Relaxed structures from a DFT study of Pd on Si's site in SiGe (F-43m)

They can include metastable forms and reference structures, such as a clean host or a free molecule. Learned potentials proposed many of the starting structures, and made any amorphous part.

A periodic cell (Ge108PdSi107, charge -1, net moment 1 μB), relaxed in HSE06:
216
Lattice="-0.0001 0 -16.6403 16.6402 0 0.0001 0 -16.6402 0" pbc="T T T"
Ge 5.564 -16.622 -16.636
Ge 8.328 -13.862 -16.637
Ge 2.791 -13.849 -16.636
Ge 0.002 -11.093 -16.638
Ge 5.551 -11.085 -16.637
Ge 2.77 -8.32 -16.638
Ge 13.862 -8.328 -16.637
Ge 11.085 -5.551 -16.637
Ge 16.621 -5.564 -16.636
Ge 8.319 -2.77 -16.638
Ge 13.849 -2.791 -16.636
Ge 11.093 -0.003 -16.638
Si 1.38 -15.283 -15.318
Si 12.485 -15.256 -15.256
Si 15.255 -12.485 -15.256
Si 4.157 -6.928 -15.256
Si 6.928 -4.157 -15.256
Si 1.392 -4.13 -15.318
Si 4.13 -1.393 -15.317
Si 15.282 -1.381 -15.317
Si 6.947 -15.251 -15.242
Si 4.162 -12.466 -15.242
Si 9.713 -12.481 -15.248
Si 1.386 -9.707 -15.247
Si 6.932 -9.7 -15.248
Si 12.481 -9.713 -15.248
Si 9.699 -6.932 -15.248
Si 15.25 -6.947 -15.242
Si 12.465 -4.163 -15.242
Si 9.706 -1.386 -15.247
Ge 8.327 -16.638 -13.855
Ge 0.014 -13.886 -13.895
Ge 5.547 -13.865 -13.865
Ge 11.099 -13.871 -13.863
Ge 2.775 -11.086 -13.855
Ge 8.32 -11.093 -13.866
Ge 13.871 -11.1 -13.863
Ge 5.542 -8.313 -13.863
Ge 11.093 -8.32 -13.866
Ge 16.638 -8.327 -13.855
Ge 2.758 -5.527 -13.895
Ge 8.313 -5.542 -13.863
Ge 13.865 -5.548 -13.865
Ge 0.004 -2.769 -13.905
Ge 5.527 -2.759 -13.895
Ge 11.085 -2.775 -13.855
Ge 2.769 -0.004 -13.905
Ge 13.886 -0.014 -13.895
Si 4.15 -15.263 -12.497
Si 9.716 -15.254 -12.47
Si 15.263 -15.264 -12.499
Si 1.386 -12.492 -12.489
Si 6.934 -12.479 -12.478
Si 12.486 -12.486 -12.476
Si 4.158 -9.697 -12.47
Si 9.706 -9.707 -12.479
Si 15.254 -9.716 -12.47
Si 1.386 -6.921 -12.489
Si 6.926 -6.927 -12.476
Si 12.479 -6.934 -12.478
Si 9.696 -4.159 -12.47
Si 15.262 -4.15 -12.497
Si 4.149 -4.15 -12.499
Si 1.386 -1.386 -12.504
Si 6.921 -1.386 -12.489
Si 12.492 -1.387 -12.489
Ge 2.772 -13.876 -11.098
Ge 8.321 -13.867 -11.091
Ge 13.879 -13.879 -11.1
Ge 0.003 -11.109 -11.091
Ge 5.546 -11.092 -11.091
Ge 11.095 -11.095 -11.094
Ge 2.77 -8.304 -11.091
Ge 8.317 -8.318 -11.094
Ge 13.867 -8.321 -11.091
Ge 0 -5.537 -11.098
Ge 5.534 -5.534 -11.1
Ge 11.092 -5.546 -11.091
Ge 2.767 -2.767 -11.101
Ge 8.304 -2.77 -11.091
Ge 13.876 -2.772 -11.098
Ge 0.005 -0.006 -11.101
Ge 5.537 -0.001 -11.098
Ge 11.108 -0.003 -11.091
Si 1.387 -15.262 -9.703
Si 6.928 -15.255 -9.71
Si 12.498 -15.261 -9.7
Si 4.158 -12.485 -9.71
Si 9.709 -12.481 -9.705
Si 15.26 -12.498 -9.7
Si 1.386 -9.707 -9.714
Si 6.932 -9.703 -9.705
Si 12.48 -9.71 -9.705
Si 4.152 -6.915 -9.7
Si 9.703 -6.932 -9.705
Si 15.254 -6.928 -9.71
Si 1.385 -4.152 -9.703
Si 6.915 -4.153 -9.7
Si 12.485 -4.158 -9.71
Si 4.151 -1.385 -9.703
Si 9.706 -1.386 -9.713
Si 15.261 -1.388 -9.703
Ge 0.004 -13.884 -8.302
Ge 5.543 -13.87 -8.318
Ge 11.102 -13.87 -8.325
Ge 2.773 -11.093 -8.326
Ge 8.321 -11.092 -8.32
Ge 13.87 -11.102 -8.325
Ge -0.001 -8.32 -8.326
Ge 5.543 -8.311 -8.325
Ge 11.092 -8.321 -8.32
Ge 2.768 -5.529 -8.302
Ge 8.31 -5.543 -8.325
Ge 13.869 -5.543 -8.318
Ge 0.003 -2.769 -8.304
Ge 5.529 -2.769 -8.302
Ge 11.093 -2.773 -8.326
Ge 2.769 -0.004 -8.304
Ge 8.319 0 -8.326
Ge 13.884 -0.004 -8.302
Si 4.16 -15.253 -6.922
Si 9.711 -15.255 -6.942
Si 15.278 -15.278 -6.89
Si 1.393 -12.481 -6.932
Si 6.933 -12.48 -6.936
Si 12.487 -12.487 -6.933
Si 4.158 -9.702 -6.942
Si 9.706 -9.707 -6.931
Si 15.254 -9.711 -6.942
Si 1.379 -6.932 -6.932
Si 6.925 -6.926 -6.933
Si 12.48 -6.933 -6.936
Si 9.702 -4.159 -6.942
Si 15.253 -4.16 -6.922
Si 4.135 -4.135 -6.89
Si 1.386 -1.386 -6.902
Si 6.931 -1.379 -6.932
Si 12.481 -1.394 -6.932
Ge 8.328 -13.866 -5.555
Ge 0.001 -11.094 -5.552
Ge 5.546 -11.085 -5.555
Ge 11.098 -11.098 -5.55
Ge 2.771 -8.319 -5.551
Ge 8.315 -8.315 -5.55
Ge 13.866 -8.328 -5.555
Ge 11.085 -5.547 -5.555
Ge 8.319 -2.772 -5.551
Ge 11.093 -0.001 -5.551
Ge 2.771 -13.868 -5.534
Ge 13.872 -13.873 -5.54
Ge 0.001 -5.545 -5.534
Ge 5.54 -5.54 -5.54
Ge 2.75 -2.75 -5.472
Ge 13.868 -2.772 -5.534
Ge 0.022 -0.023 -5.472
Ge 5.544 -0.001 -5.533
Si 12.48 -15.26 -4.159
Si 6.943 -15.245 -4.163
Si 4.168 -12.47 -4.163
Si 9.71 -12.48 -4.162
Si 15.26 -12.48 -4.159
Si 1.386 -9.707 -4.163
Si 6.933 -9.703 -4.162
Si 12.48 -9.711 -4.162
Si 4.152 -6.933 -4.159
Si 9.702 -6.933 -4.162
Si 15.244 -6.944 -4.163
Si 6.933 -4.153 -4.159
Si 12.469 -4.168 -4.163
Si 9.706 -1.386 -4.163
Si 1.434 -15.266 -4.098
Si 1.338 -4.147 -4.098
Si 15.265 -1.434 -4.098
Si 4.147 -1.339 -4.098
Ge 8.323 -16.638 -2.774
Ge 0.004 -13.865 -2.772
Ge 11.095 -13.869 -2.774
Ge 5.622 -13.791 -2.784
Ge 2.775 -11.09 -2.774
Ge 8.34 -11.073 -2.778
Ge 13.868 -11.095 -2.774
Ge 5.544 -8.318 -2.774
Ge 11.073 -8.34 -2.778
Ge 16.637 -8.323 -2.774
Ge 13.79 -5.623 -2.784
Ge 2.768 -5.548 -2.772
Ge 8.318 -5.545 -2.774
Ge 5.548 -2.769 -2.772
Ge 11.09 -2.775 -2.774
Ge 13.865 -0.004 -2.772
Ge 2.901 -16.512 -2.638
Ge 16.512 -2.901 -2.639
Pd 1.386 -1.387 -1.612
Si 9.709 -15.253 -1.385
Si 15.241 -15.241 -1.394
Si 4.282 -15.131 -1.369
Si 1.391 -12.477 -1.385
Si 12.474 -12.475 -1.389
Si 6.977 -12.436 -1.38
Si 4.16 -9.704 -1.385
Si 9.706 -9.707 -1.383
Si 15.253 -9.709 -1.385
Si 12.436 -6.977 -1.38
Si 1.381 -6.936 -1.385
Si 6.938 -6.939 -1.389
Si 15.13 -4.282 -1.369
Si 4.172 -4.172 -1.394
Si 9.704 -4.16 -1.385
Si 6.936 -1.382 -1.385
Si 12.477 -1.391 -1.385
Ge 2.743 -2.743 -0.122
Ge 0.029 -0.03 -0.123
Ge 13.858 -13.858 -0.003
Ge 11.092 -11.092 0.002
Ge 8.321 -8.321 0.002
Ge 5.555 -5.555 -0.003

A periodic cell (Ge108PdSi107, charge +1, net moment 1 μB), relaxed in HSE06:
216
Lattice="-0.0001 0 -16.6403 16.6402 0 0.0001 0 -16.6402 0" pbc="T T T"
Ge 13.888 -13.888 -16.637
Ge 5.527 -5.526 -16.636
Ge 0.016 -0.011 -16.552
Ge 2.767 -2.761 -16.541
Si 6.93 -15.251 -15.255
Si 12.483 -15.259 -15.256
Si 4.162 -12.483 -15.255
Si 9.706 -12.48 -15.256
Si 15.259 -12.483 -15.256
Si 1.387 -9.706 -15.256
Si 6.934 -9.707 -15.256
Si 12.48 -9.706 -15.257
Si 4.155 -6.931 -15.255
Si 9.708 -6.934 -15.256
Si 15.252 -6.929 -15.256
Si 6.932 -4.155 -15.255
Si 12.484 -4.161 -15.256
Si 9.707 -1.386 -15.256
Si 1.413 -15.242 -15.218
Si 1.364 -4.172 -15.217
Si 4.176 -1.363 -15.213
Si 15.245 -1.411 -15.221
Ge 13.859 -16.632 -13.852
Ge 5.548 -13.866 -13.866
Ge 11.095 -13.865 -13.871
Ge 16.632 -13.857 -13.85
Ge 2.773 -11.094 -13.872
Ge 8.322 -11.092 -13.868
Ge 13.866 -11.094 -13.871
Ge 0 -8.318 -13.872
Ge 5.548 -8.319 -13.87
Ge 11.093 -8.321 -13.868
Ge 8.32 -5.548 -13.87
Ge 13.866 -5.547 -13.866
Ge 11.095 -2.773 -13.872
Ge 8.319 0 -13.872
Ge 2.782 -16.632 -13.83
Ge 2.782 -5.557 -13.849
Ge 5.559 -2.782 -13.847
Ge 16.633 -2.781 -13.831
Si 9.706 -15.253 -12.486
Si 15.253 -15.253 -12.471
Si 4.172 -15.242 -12.461
Si 1.393 -12.473 -12.474
Si 6.935 -12.478 -12.481
Si 12.479 -12.479 -12.483
Si 4.161 -9.708 -12.485
Si 9.707 -9.707 -12.48
Si 15.253 -9.705 -12.486
Si 1.381 -6.941 -12.473
Si 6.935 -6.934 -12.483
Si 12.479 -6.935 -12.482
Si 4.162 -4.161 -12.47
Si 9.709 -4.16 -12.486
Si 15.243 -4.171 -12.461
Si 1.387 -1.387 -12.464
Si 6.942 -1.38 -12.472
Si 12.475 -1.393 -12.475
Ge 5.555 -16.638 -11.086
Ge 11.088 -16.638 -11.096
Ge 16.638 -16.638 -11.085
Ge 2.775 -13.859 -11.086
Ge 8.323 -13.865 -11.096
Ge 13.862 -13.862 -11.091
Ge 5.548 -11.091 -11.096
Ge 11.093 -11.093 -11.094
Ge 16.638 -11.088 -11.096
Ge 2.776 -8.326 -11.095
Ge 8.32 -8.32 -11.093
Ge 13.865 -8.322 -11.096
Ge 5.552 -5.552 -11.09
Ge 16.638 -5.554 -11.086
Ge 11.091 -5.548 -11.096
Ge 2.776 -2.775 -11.085
Ge 8.326 -2.776 -11.094
Ge 13.859 -2.775 -11.086
Si 6.941 -15.251 -9.703
Si 12.473 -15.251 -9.71
Si 1.387 -15.248 -9.707
Si 4.163 -12.473 -9.703
Si 9.707 -12.48 -9.707
Si 15.251 -12.473 -9.711
Si 1.387 -9.707 -9.707
Si 6.934 -9.707 -9.707
Si 12.48 -9.707 -9.707
Si 4.163 -6.941 -9.71
Si 9.707 -6.934 -9.707
Si 15.251 -6.941 -9.704
Si 1.387 -4.165 -9.707
Si 6.941 -4.162 -9.71
Si 12.473 -4.162 -9.704
Si 4.165 -1.387 -9.707
Si 9.707 -1.386 -9.707
Si 15.248 -1.386 -9.707
Ge 2.775 -16.638 -8.328
Ge 8.325 -16.638 -8.318
Ge 13.859 -16.638 -8.328
Ge 5.552 -13.862 -8.322
Ge 11.091 -13.865 -8.318
Ge 16.638 -13.859 -8.328
Ge 2.776 -11.088 -8.318
Ge 8.32 -11.093 -8.32
Ge 13.865 -11.091 -8.318
Ge 5.548 -8.322 -8.317
Ge 11.093 -8.32 -8.32
Ge 16.637 -8.326 -8.319
Ge 2.775 -5.554 -8.328
Ge 13.861 -5.552 -8.323
Ge 8.322 -5.548 -8.317
Ge 5.554 -2.775 -8.327
Ge 11.087 -2.776 -8.319
Ge 16.638 -2.775 -8.328
Si 15.242 -15.242 -6.953
Si 4.171 -4.171 -6.952
Si 1.386 -1.386 -6.95
Si 4.161 -15.253 -6.942
Si 9.708 -15.253 -6.928
Si 1.38 -12.473 -6.94
Si 6.934 -12.479 -6.93
Si 12.478 -12.478 -6.932
Si 4.16 -9.705 -6.927
Si 9.707 -9.707 -6.933
Si 15.253 -9.708 -6.928
Si 1.393 -6.941 -6.94
Si 6.935 -6.935 -6.932
Si 12.479 -6.934 -6.931
Si 9.705 -4.16 -6.928
Si 15.252 -4.161 -6.943
Si 6.939 -1.393 -6.938
Si 12.472 -1.38 -6.941
Ge 5.554 -16.632 -5.562
Ge 16.631 -16.632 -5.583
Ge 2.781 -13.857 -5.564
Ge 16.631 -5.557 -5.565
Ge 2.78 -2.781 -5.582
Ge 13.854 -2.782 -5.567
Ge 8.319 -13.865 -5.543
Ge 13.866 -13.866 -5.548
Ge 0 -11.094 -5.542
Ge 5.548 -11.094 -5.543
Ge 11.092 -11.092 -5.546
Ge 2.773 -8.318 -5.541
Ge 8.321 -8.321 -5.545
Ge 13.865 -8.319 -5.544
Ge 5.547 -5.547 -5.547
Ge 11.094 -5.548 -5.543
Ge 8.318 -2.773 -5.541
Ge 11.095 0 -5.542
Si 6.931 -15.259 -4.158
Si 12.483 -15.251 -4.158
Si 1.361 -15.242 -4.196
Si 4.155 -12.483 -4.158
Si 9.707 -12.48 -4.157
Si 15.251 -12.483 -4.158
Si 1.387 -9.706 -4.158
Si 6.933 -9.706 -4.157
Si 12.48 -9.707 -4.157
Si 4.161 -6.929 -4.157
Si 9.705 -6.933 -4.157
Si 15.258 -6.931 -4.159
Si 1.409 -4.172 -4.197
Si 6.929 -4.161 -4.158
Si 12.482 -4.155 -4.159
Si 4.168 -1.411 -4.193
Si 9.707 -1.386 -4.158
Si 15.238 -1.362 -4.2
Ge 0.006 -2.76 -2.872
Ge 2.757 -0.01 -2.862
Ge 0.004 -13.869 -2.773
Ge 5.526 -13.887 -2.777
Ge 11.095 -13.868 -2.772
Ge 2.773 -11.093 -2.772
Ge 8.314 -11.099 -2.773
Ge 13.868 -11.095 -2.772
Ge 0.001 -8.32 -2.772
Ge 5.545 -8.318 -2.772
Ge 11.098 -8.315 -2.773
Ge 2.768 -5.541 -2.772
Ge 8.318 -5.545 -2.772
Ge 13.887 -5.526 -2.778
Ge 5.542 -2.768 -2.771
Ge 11.093 -2.772 -2.772
Ge 8.32 -0.001 -2.772
Ge 13.87 -0.005 -2.773
Si 4.12 -15.293 -1.381
Si 9.707 -15.253 -1.387
Si 15.294 -15.293 -1.393
Si 1.387 -12.481 -1.387
Si 6.921 -12.492 -1.385
Si 12.492 -12.492 -1.388
Si 4.16 -9.706 -1.387
Si 9.707 -9.707 -1.387
Si 15.253 -9.706 -1.387
Si 1.387 -6.932 -1.387
Si 6.922 -6.922 -1.388
Si 12.492 -6.922 -1.385
Si 9.707 -4.16 -1.387
Si 4.12 -4.12 -1.389
Si 15.293 -4.12 -1.384
Pd 1.387 -1.397 -1.387
Si 6.933 -1.386 -1.386
Si 12.481 -1.386 -1.387
Ge 2.769 -13.869 -0.001
Ge 8.319 -13.868 -0.001
Ge 0.001 -11.093 -0.002
Ge 5.546 -11.095 -0.001
Ge 11.099 -11.099 0
Ge 2.773 -8.32 -0.001
Ge 8.315 -8.315 0
Ge 13.869 -8.318 -0.001
Ge 0.006 -5.541 -0.002
Ge 11.096 -5.545 -0.002
Ge 8.32 -2.773 -0.001
Ge 13.871 -2.768 -0.002
Ge 5.543 -0.005 0
Ge 11.093 -0.001 -0.002

A periodic cell (Ge108PdSi107), relaxed in HSE06:
216
Lattice="-0.0001 0 -16.6403 16.6402 0 0.0001 0 -16.6402 0" pbc="T T T"
Ge 2.789 -13.811 -16.626
Ge 13.848 -13.833 -16.636
Ge 5.562 -11.08 -16.638
Ge 11.08 -11.095 -16.638
Ge 16.636 -11.082 -16.637
Ge 2.777 -8.331 -16.637
Ge 8.334 -8.318 -16.638
Ge 13.851 -8.333 -16.637
Ge 5.566 -5.581 -16.636
Ge 16.624 -5.603 -16.625
Si 6.916 -15.266 -15.26
Si 12.489 -15.255 -15.262
Si 9.703 -12.494 -15.254
Si 9.711 -6.92 -15.254
Si 6.925 -4.159 -15.262
Si 12.497 -4.148 -15.259
Si 4.067 -1.412 -15.347
Si 9.707 -1.387 -15.257
Si 15.347 -1.362 -15.348
Si 1.403 -15.183 -15.238
Si 15.248 -12.464 -15.249
Si 4.176 -12.448 -15.238
Si 1.387 -9.707 -15.246
Si 6.947 -9.7 -15.25
Si 12.466 -9.713 -15.25
Si 15.237 -6.966 -15.238
Si 4.165 -6.949 -15.249
Si 1.37 -4.231 -15.237
Ge 5.546 -13.867 -13.869
Ge 11.096 -13.877 -13.867
Ge 2.777 -11.08 -13.852
Ge 8.324 -11.1 -13.866
Ge 13.858 -11.089 -13.859
Ge 5.555 -8.325 -13.859
Ge 11.089 -8.314 -13.866
Ge 16.636 -8.333 -13.852
Ge 8.318 -5.537 -13.867
Ge 13.868 -5.546 -13.869
Ge 0.013 -2.77 -13.899
Ge 5.499 -2.769 -13.915
Ge 11.101 -2.77 -13.873
Ge 2.76 -0.003 -13.899
Ge 8.313 -0.003 -13.873
Ge 13.914 -0.005 -13.915
Ge 16.635 -13.833 -13.849
Ge 2.779 -5.581 -13.848
Si 4.155 -15.266 -12.499
Si 9.704 -15.26 -12.482
Si 15.261 -15.255 -12.49
Si 1.392 -12.466 -12.466
Si 6.935 -12.485 -12.48
Si 12.478 -12.486 -12.479
Si 4.165 -9.7 -12.467
Si 9.707 -9.707 -12.481
Si 15.248 -9.713 -12.467
Si 1.382 -6.947 -12.465
Si 6.936 -6.927 -12.479
Si 12.479 -6.929 -12.48
Si 4.153 -4.159 -12.49
Si 9.709 -4.154 -12.482
Si 15.259 -4.148 -12.498
Si 1.387 -1.387 -12.495
Si 6.908 -1.392 -12.506
Si 12.505 -1.382 -12.506
Ge 2.773 -13.879 -11.101
Ge 8.322 -13.871 -11.093
Ge 13.866 -13.877 -11.097
Ge 5.549 -11.1 -11.091
Ge 11.093 -11.094 -11.094
Ge 16.637 -11.095 -11.081
Ge 2.776 -8.318 -11.081
Ge 8.32 -8.32 -11.094
Ge 13.865 -8.314 -11.09
Ge 0 -5.535 -11.101
Ge 5.548 -5.537 -11.097
Ge 11.092 -5.543 -11.093
Ge 2.771 -2.769 -11.1
Ge 8.31 -2.77 -11.104
Ge 13.872 -2.77 -11.102
Ge 0.002 -0.004 -11.1
Ge 5.542 -0.003 -11.102
Ge 11.103 -0.003 -11.104
Si 1.387 -15.26 -9.708
Si 6.932 -15.26 -9.711
Si 12.481 -15.26 -9.705
Si 4.161 -12.494 -9.712
Si 9.707 -12.481 -9.708
Si 15.253 -12.494 -9.704
Si 1.387 -9.707 -9.708
Si 6.933 -9.707 -9.708
Si 12.48 -9.707 -9.708
Si 4.161 -6.92 -9.704
Si 9.707 -6.932 -9.708
Si 15.253 -6.92 -9.712
Si 1.387 -4.153 -9.708
Si 6.932 -4.154 -9.705
Si 12.481 -4.153 -9.71
Si 4.158 -1.387 -9.708
Si 9.707 -1.387 -9.708
Si 15.256 -1.387 -9.708
Ge 0 -13.879 -8.315
Ge 5.548 -13.877 -8.319
Ge 11.092 -13.871 -8.323
Ge 2.776 -11.095 -8.335
Ge 8.32 -11.094 -8.321
Ge 13.865 -11.1 -8.325
Ge 5.549 -8.314 -8.325
Ge 11.093 -8.319 -8.321
Ge 16.637 -8.318 -8.335
Ge 2.773 -5.535 -8.315
Ge 8.322 -5.543 -8.323
Ge 13.866 -5.537 -8.319
Ge 0.002 -2.769 -8.315
Ge 5.542 -2.77 -8.314
Ge 11.103 -2.77 -8.311
Ge 2.771 -0.004 -8.315
Ge 8.31 -0.003 -8.311
Ge 13.872 -0.003 -8.314
Si 1.382 -12.466 -6.951
Si 1.392 -6.947 -6.95
Si 4.153 -15.255 -6.926
Si 9.71 -15.26 -6.933
Si 15.259 -15.266 -6.917
Si 6.936 -12.486 -6.937
Si 12.479 -12.485 -6.936
Si 4.165 -9.713 -6.949
Si 9.707 -9.707 -6.934
Si 15.249 -9.7 -6.949
Si 6.935 -6.929 -6.936
Si 12.478 -6.927 -6.937
Si 9.704 -4.153 -6.933
Si 15.261 -4.159 -6.926
Si 4.155 -4.147 -6.917
Si 1.387 -1.387 -6.92
Si 6.908 -1.381 -6.909
Si 12.505 -1.392 -6.909
Ge 2.779 -13.832 -5.568
Ge 5.556 -11.089 -5.557
Ge 16.636 -11.08 -5.563
Ge 2.777 -8.333 -5.564
Ge 13.858 -8.324 -5.556
Ge 16.635 -5.581 -5.567
Ge 8.318 -13.877 -5.548
Ge 13.868 -13.867 -5.547
Ge 11.089 -11.1 -5.55
Ge 8.324 -8.314 -5.55
Ge 5.546 -5.546 -5.547
Ge 11.096 -5.537 -5.548
Ge 2.76 -2.77 -5.517
Ge 8.313 -2.77 -5.543
Ge 13.914 -2.768 -5.5
Ge 0.013 -0.003 -5.517
Ge 5.499 -0.005 -5.501
Ge 11.101 -0.003 -5.543
Si 6.925 -15.255 -4.154
Si 12.497 -15.266 -4.156
Si 1.37 -15.182 -4.179
Si 4.165 -12.464 -4.167
Si 9.711 -12.494 -4.162
Si 15.237 -12.447 -4.177
Si 1.387 -9.707 -4.17
Si 6.948 -9.713 -4.166
Si 12.466 -9.7 -4.166
Si 4.177 -6.966 -4.177
Si 9.703 -6.92 -4.162
Si 15.248 -6.949 -4.166
Si 1.403 -4.23 -4.178
Si 12.489 -4.159 -4.154
Si 6.916 -4.147 -4.156
Si 9.707 -1.387 -4.159
Si 4.067 -1.361 -4.068
Si 15.347 -1.412 -4.068
Ge 11.1 -13.879 -2.774
Ge 5.566 -13.833 -2.78
Ge 16.624 -13.81 -2.79
Ge 2.777 -11.082 -2.779
Ge 8.334 -11.095 -2.777
Ge 13.851 -11.08 -2.778
Ge 5.562 -8.333 -2.778
Ge 11.08 -8.318 -2.777
Ge 16.636 -8.331 -2.778
Ge 2.789 -5.603 -2.79
Ge 13.848 -5.581 -2.78
Ge 8.314 -5.534 -2.774
Ge 5.516 -2.77 -2.761
Ge 11.099 -2.769 -2.772
Ge 8.314 -0.004 -2.772
Ge 13.898 -0.003 -2.761
Ge 2.701 -16.482 -2.703
Ge 0.072 -2.93 -2.702
Si 9.707 -15.26 -1.388
Si 4.177 -15.183 -1.371
Si 15.236 -15.183 -1.404
Si 1.387 -12.456 -1.388
Si 6.949 -12.466 -1.383
Si 12.465 -12.466 -1.393
Si 4.169 -9.707 -1.388
Si 9.707 -9.707 -1.388
Si 15.245 -9.707 -1.388
Si 1.387 -6.957 -1.388
Si 6.949 -6.947 -1.393
Si 12.465 -6.947 -1.383
Si 4.177 -4.23 -1.404
Si 9.707 -4.153 -1.388
Si 15.236 -4.23 -1.371
Pd 1.388 -1.387 -1.388
Si 6.919 -1.387 -1.388
Si 12.494 -1.387 -1.388
Ge 0.072 -16.484 -0.073
Ge 2.701 -2.93 -0.072
Ge 8.314 -13.879 -0.001
Ge 11.1 -5.535 -0.001
Ge 8.314 -2.769 -0.003
Ge 13.898 -2.77 -0.014
Ge 5.516 -0.004 -0.014
Ge 11.099 -0.004 -0.003
